Relaxed crystal structures

Sc3Ru2ZnN (Fd-3m), relaxed in r2SCAN:
{"group": "Fd-3m", "origin": 2, "cell": {"a": 11.929}, "sites": [["Zn", "16c", 0, 0, 0], ["Sc", "48f", 0.4336, 0.125, 0.125], ["Ru", "32e", 0.2029, 0.2029, 0.2029], ["N", "16d", 0.5, 0.5, 0.5]]}

Sc3Cu2ZnN (Fd-3m), relaxed in r2SCAN:
{"group": "Fd-3m", "origin": 2, "cell": {"a": 11.818}, "sites": [["Zn", "16c", 0, 0, 0], ["Sc", "48f", 0.4351, 0.125, 0.125], ["Cu", "32e", 0.2039, 0.2039, 0.2039], ["N", "16d", 0.5, 0.5, 0.5]]}

Y3Ru2ZnN (Fd-3m), relaxed in r2SCAN:
{"group": "Fd-3m", "origin": 2, "cell": {"a": 12.617}, "sites": [["Zn", "16c", 0, 0, 0], ["Y", "48f", 0.4296, 0.125, 0.125], ["Ru", "32e", 0.1978, 0.1978, 0.1978], ["N", "16d", 0.5, 0.5, 0.5]]}

Y3Ni2ZnN (Fd-3m), relaxed in r2SCAN:
{"group": "Fd-3m", "origin": 2, "cell": {"a": 12.418}, "sites": [["Zn", "16c", 0, 0, 0], ["Y", "48f", 0.4282, 0.125, 0.125], ["Ni", "32e", 0.198, 0.198, 0.198], ["N", "16d", 0.5, 0.5, 0.5]]}

Lu3Cu2ZnN (Fd-3m), relaxed in r2SCAN:
{"group": "Fd-3m", "origin": 2, "cell": {"a": 12.245}, "sites": [["Zn", "16c", 0, 0, 0], ["Lu", "48f", 0.4317, 0.125, 0.125], ["Cu", "32e", 0.2024, 0.2024, 0.2024], ["N", "16d", 0.5, 0.5, 0.5]]}

Sc3Cu2ZnN (Fd-3m), relaxed in PBEsol:
{"group": "Fd-3m", "origin": 2, "cell": {"a": 11.726}, "sites": [["Zn", "16c", 0, 0, 0], ["Sc", "48f", 0.4345, 0.125, 0.125], ["Cu", "32e", 0.2042, 0.2042, 0.2042], ["N", "16d", 0.5, 0.5, 0.5]]}

Lu3RhZn2N (Fd-3m), relaxed in PBEsol:
{"group": "Fd-3m", "origin": 2, "cell": {"a": 12.249}, "sites": [["Rh", "16c", 0, 0, 0], ["Lu", "48f", 0.4299, 0.125, 0.125], ["Zn", "32e", 0.2034, 0.2034, 0.2034], ["N", "16d", 0.5, 0.5, 0.5]]}

Sc3NiZn2N (Fd-3m), relaxed in r2SCAN:
{"group": "Fd-3m", "origin": 2, "cell": {"a": 11.825}, "sites": [["Ni", "16c", 0, 0, 0], ["Sc", "48f", 0.4323, 0.125, 0.125], ["Zn", "32e", 0.2036, 0.2036, 0.2036], ["N", "16d", 0.5, 0.5, 0.5]]}

Ce3Ru2ZnN (Fd-3m), relaxed in PBEsol:
{"group": "Fd-3m", "origin": 2, "cell": {"a": 12.528}, "sites": [["Zn", "16c", 0, 0, 0], ["Ce", "48f", 0.4249, 0.125, 0.125], ["Ru", "32e", 0.2083, 0.2083, 0.2083], ["N", "16d", 0.5, 0.5, 0.5]]}

Sc3CuZn2N (Fd-3m), relaxed in r2SCAN:
{"group": "Fd-3m", "origin": 2, "cell": {"a": 11.903}, "sites": [["Cu", "16c", 0, 0, 0], ["Sc", "48f", 0.4354, 0.125, 0.125], ["Zn", "32e", 0.2038, 0.2038, 0.2038], ["N", "16d", 0.5, 0.5, 0.5]]}

Sc3Zn2AlN (Fd-3m), relaxed in PBEsol:
{"group": "Fd-3m", "origin": 2, "cell": {"a": 11.973}, "sites": [["Al", "16c", 0, 0, 0], ["Sc", "48f", 0.4397, 0.125, 0.125], ["Zn", "32e", 0.2064, 0.2064, 0.2064], ["N", "16d", 0.5, 0.5, 0.5]]}

Sc3AuZn2N (Fd-3m), relaxed in r2SCAN:
{"group": "Fd-3m", "origin": 2, "cell": {"a": 12.104}, "sites": [["Au", "16c", 0, 0, 0], ["Sc", "48f", 0.4388, 0.125, 0.125], ["Zn", "32e", 0.2076, 0.2076, 0.2076], ["N", "16d", 0.5, 0.5, 0.5]]}

Sc3CuZn2N (P4/nmm), relaxed in r2SCAN:
{"group": "P4/nmm", "origin": 2, "cell": {"a": 3.197, "c": 21.103}, "sites": [["N", "2c", 0.25, 0.25, 0.0551], ["Sc", "2c", 0.25, 0.25, 0.9501], ["Sc", "2c", 0.25, 0.25, 0.1576], ["Zn", "2c", 0.25, 0.25, 0.7617], ["Cu", "2c", 0.25, 0.25, 0.2971], ["Sc", "2c", 0.25, 0.25, 0.6239], ["Zn", "2c", 0.25, 0.25, 0.4675]]}

Sc3CuZn2N (Imma), relaxed in r2SCAN:
{"group": "Imma", "cell": {"a": 8.431, "b": 8.404, "c": 11.903}, "sites": [["Zn", "4a", 0, 0, 0], ["Zn", "4c", 0.25, 0.25, 0.25], ["N", "4b", 0, 0, 0.5], ["N", "4d", 0.25, 0.25, 0.75], ["Cu", "8h", 0, 0.4094, 0.2056], ["Zn", "8i", 0.1575, 0.25, 0.0475], ["Sc", "4e", 0, 0.25, 0.4356], ["Sc", "4e", 0, 0.25, 0.8136], ["Sc", "16j", 0.3124, 0.5596, 0.1267]]}
